Orthorhombic LaPd4Zn from first principles

The starting structure is a guess, made by putting other elements into another crystal's structure, and relaxing or resizing it with learned potentials.

Method
The geometry is from r2SCAN (VASP, 450 eV cutoff) under symmetry constraints. Single-point runs followed with the hybrid HSE06 (VASP) and RPA@r2SCAN (VASP). Values from PBEsol (Quantum ESPRESSO) follow a separate relaxation.

Computing times, on virtual CPUs of a shared Intel Xeon server
Method | k-points | One run
r2SCAN (VASP) | 8×8×8 | not given
r2SCAN (GPAW) | 8×8×8 | 5.2 min on 8 CPUs
PBEsol (Quantum ESPRESSO) | 8×8×8 | not given
SCAN (GPAW) | 8×8×8 | 8.7 min on 6 CPUs
HSE06 (VASP) | 8×8×8 | not given
RPA@r2SCAN (VASP) | n/a | not given
One run is the wall time to compute the 6-atom cell from scratch, at fixed geometry with those k-points, plus any analysis of its bands, orbitals and charges, which differs between methods. HSE06 (VASP) takes its exact exchange from every second k-point along each axis. The RPA's time for a cell covers about twenty starts of its program, on the primitive cell and several k-meshes, which count as one run.

The RPA's numerical error is about 5 meV per atom in a crystal with a clear gap and 15 in one without, or at times three times that, so it doesn't resolve smaller differences. HSE06 tends to make a metal's bands too wide and its moments too large, so a GGA is often nearer to measurement. The density of states is a broadened average over interpolated bands, and can be 20% or more from the value at the Fermi level itself.

Properties
Property | Method and value
Formation energy (eV/atom) | r2SCAN gives −0.758, PBEsol gives −0.700, RPA@r2SCAN gives −0.734
Volume per atom (Å³) | r2SCAN gives 18.13, PBEsol gives 17.62
Density of states at E_F (states/eV per atom) | r2SCAN gives 0.33, HSE06 gives 0.25, PBEsol gives 0.38

It has no band gap in r2SCAN. It has none in HSE06 either.

Stability
At 0 K, the machine-learned potential SevenNet-0 finds a vibration that is very soft or unstable. In RPA@r2SCAN (VASP), at the r2SCAN geometry, another structure, of space group P-6m2, lies 80 meV/atom higher.

Structure
The crystal is orthorhombic (Cmmm). Its primitive cell in fractional coordinates:
a, b, c = 5.192, 5.192, 4.467 Å; α, β, γ = 90°, 90°, 115.42°
Zn 0.5 0.5 0.5
Pd 0 0.5 0.5
Pd 0.5 0 0.5
Pd 0.662 0.338 0
Pd 0.338 0.662 0
La 0 0 0